Relaxed structures: MgSc2Ir

Biaxial strain was applied to MgSc2Ir in the (110) plane. Positive strain is tensile. Indices refer to the conventional cell of the ordered crystal (P4/mmm). The atoms and the rest of the lattice relaxed, so that the only stress is the imposed one.

MgSc2Ir (P4/mmm), relaxed in LDA (GPAW):
{"group": "P4/mmm", "cell": {"a": 3.072, "c": 8.145}, "sites": [["Ir", "1d", 0.5, 0.5, 0.5], ["Mg", "1c", 0.5, 0.5, 0], ["Sc", "2g", 0, 0, 0.2988]]}

MgSc2Ir (P4/mmm), relaxed in OFR2 (VASP):
{"group": "P4/mmm", "cell": {"a": 3.124, "c": 8.215}, "sites": [["Ir", "1d", 0.5, 0.5, 0.5], ["Mg", "1c", 0.5, 0.5, 0], ["Sc", "2g", 0, 0, 0.2989]]}

MgSc2Ir (P4/mmm), relaxed in vdW-DF-C09 (SIESTA):
{"group": "P4/mmm", "cell": {"a": 3.112, "c": 8.219}, "sites": [["Ir", "1d", 0.5, 0.5, 0.5], ["Mg", "1c", 0.5, 0.5, 0], ["Sc", "2g", 0, 0, 0.2991]]}

MgSc2Ir (P4/mmm), -0.5% biaxial strain in the (110) plane, relaxed in r2SCAN (VASP):
{"group": "Cmmm", "cell": {"a": 4.416, "b": 4.463, "c": 8.265}, "sites": [["Ir", "2c", 0, 0.5, 0.5], ["Mg", "2b", 0, 0.5, 0], ["Sc", "4k", 0, 0, 0.299]]}

MgSc2Ir (P4/mmm), -0.5% biaxial strain in the (110) plane, relaxed in PBEsol (VASP):
{"group": "Cmmm", "cell": {"a": 4.374, "b": 4.419, "c": 8.212}, "sites": [["Ir", "2c", 0, 0.5, 0.5], ["Mg", "2b", 0, 0.5, 0], ["Sc", "4k", 0, 0, 0.2991]]}

MgSc2Ir (P4/mmm), -0.5% biaxial strain in the (110) plane, relaxed in OFR2 (VASP):
{"group": "Cmmm", "cell": {"a": 4.396, "b": 4.442, "c": 8.175}, "sites": [["Ir", "2c", 0, 0.5, 0.5], ["Mg", "2b", 0, 0.5, 0], ["Sc", "4k", 0, 0, 0.2983]]}

MgSc2Ir (P4/mmm), -0.5% biaxial strain in the (110) plane, relaxed in vdW-DF-C09 (SIESTA):
{"group": "Cmmm", "cell": {"a": 4.379, "b": 4.423, "c": 8.178}, "sites": [["Ir", "2c", 0, 0.5, 0.5], ["Mg", "2b", 0, 0.5, 0], ["Sc", "4k", 0, 0, 0.2984]]}

MgSc2Ir (P4/mmm), +0.5% biaxial strain in the (110) plane, relaxed in r2SCAN (VASP):
{"group": "Cmmm", "cell": {"a": 4.416, "b": 4.461, "c": 8.348}, "sites": [["Ir", "2c", 0, 0.5, 0.5], ["Mg", "2b", 0, 0.5, 0], ["Sc", "4k", 0, 0, 0.3002]]}

MgSc2Ir (P4/mmm), +0.5% biaxial strain in the (110) plane, relaxed in PBEsol (VASP):
{"group": "Cmmm", "cell": {"a": 4.376, "b": 4.418, "c": 8.294}, "sites": [["Ir", "2c", 0, 0.5, 0.5], ["Mg", "2b", 0, 0.5, 0], ["Sc", "4k", 0, 0, 0.3004]]}

MgSc2Ir (P4/mmm), +0.5% biaxial strain in the (110) plane, relaxed in OFR2 (VASP):
{"group": "Cmmm", "cell": {"a": 4.395, "b": 4.44, "c": 8.258}, "sites": [["Ir", "2c", 0, 0.5, 0.5], ["Mg", "2b", 0, 0.5, 0], ["Sc", "4k", 0, 0, 0.2995]]}

MgSc2Ir (P4/mmm), +0.5% biaxial strain in the (110) plane, relaxed in vdW-DF-C09 (SIESTA):
{"group": "Cmmm", "cell": {"a": 4.379, "b": 4.423, "c": 8.261}, "sites": [["Ir", "2c", 0, 0.5, 0.5], ["Mg", "2b", 0, 0.5, 0], ["Sc", "4k", 0, 0, 0.2997]]}

MgSc2Ir (P4/mmm), +1% biaxial strain in the (110) plane, relaxed in r2SCAN (VASP):
{"group": "Cmmm", "cell": {"a": 4.394, "b": 4.483, "c": 8.389}, "sites": [["Ir", "2c", 0, 0.5, 0.5], ["Mg", "2b", 0, 0.5, 0], ["Sc", "4k", 0, 0, 0.3008]]}

MgSc2Ir (P4/mmm), +1% biaxial strain in the (110) plane, relaxed in PBEsol (VASP):
{"group": "Cmmm", "cell": {"a": 4.356, "b": 4.44, "c": 8.336}, "sites": [["Ir", "2c", 0, 0.5, 0.5], ["Mg", "2b", 0, 0.5, 0], ["Sc", "4k", 0, 0, 0.301]]}

MgSc2Ir (P4/mmm), +1% biaxial strain in the (110) plane, relaxed in LDA (GPAW):
{"group": "Cmmm", "cell": {"a": 4.304, "b": 4.389, "c": 8.226}, "sites": [["Ir", "2c", 0, 0.5, 0.5], ["Mg", "2b", 0, 0.5, 0], ["Sc", "4k", 0, 0, 0.3001]]}

MgSc2Ir (P4/mmm), +1% biaxial strain in the (110) plane, relaxed in OFR2 (VASP):
{"group": "Cmmm", "cell": {"a": 4.373, "b": 4.462, "c": 8.299}, "sites": [["Ir", "2c", 0, 0.5, 0.5], ["Mg", "2b", 0, 0.5, 0], ["Sc", "4k", 0, 0, 0.3001]]}

MgSc2Ir (P4/mmm), +1% biaxial strain in the (110) plane, relaxed in vdW-DF-C09 (SIESTA):
{"group": "Cmmm", "cell": {"a": 4.358, "b": 4.445, "c": 8.302}, "sites": [["Ir", "2c", 0, 0.5, 0.5], ["Mg", "2b", 0, 0.5, 0], ["Sc", "4k", 0, 0, 0.3003]]}

MgSc2Ir (P4/mmm), +1% biaxial strain in the (110) plane, other dimensions held, relaxed in r2SCAN (VASP):
{"group": "Cmmm", "cell": {"a": 4.438, "b": 4.483, "c": 8.389}, "sites": [["Ir", "2c", 0, 0.5, 0.5], ["Mg", "2b", 0, 0.5, 0], ["Sc", "4k", 0, 0, 0.3016]]}

MgSc2Ir (P4/mmm), +1% biaxial strain in the (110) plane, other dimensions held, relaxed in PBEsol (VASP):
{"group": "Cmmm", "cell": {"a": 4.396, "b": 4.44, "c": 8.336}, "sites": [["Ir", "2c", 0, 0.5, 0.5], ["Mg", "2b", 0, 0.5, 0], ["Sc", "4k", 0, 0, 0.3018]]}

MgSc2Ir (P4/mmm), +1% biaxial strain in the (110) plane, other dimensions held, relaxed in OFR2 (VASP):
{"group": "Cmmm", "cell": {"a": 4.418, "b": 4.462, "c": 8.299}, "sites": [["Ir", "2c", 0, 0.5, 0.5], ["Mg", "2b", 0, 0.5, 0], ["Sc", "4k", 0, 0, 0.3009]]}

MgSc2Ir (P4/mmm), +1% biaxial strain in the (110) plane, other dimensions held, relaxed in vdW-DF-C09 (SIESTA):
{"group": "Cmmm", "cell": {"a": 4.401, "b": 4.445, "c": 8.302}, "sites": [["Ir", "2c", 0, 0.5, 0.5], ["Mg", "2b", 0, 0.5, 0], ["Sc", "4k", 0, 0, 0.3011]]}
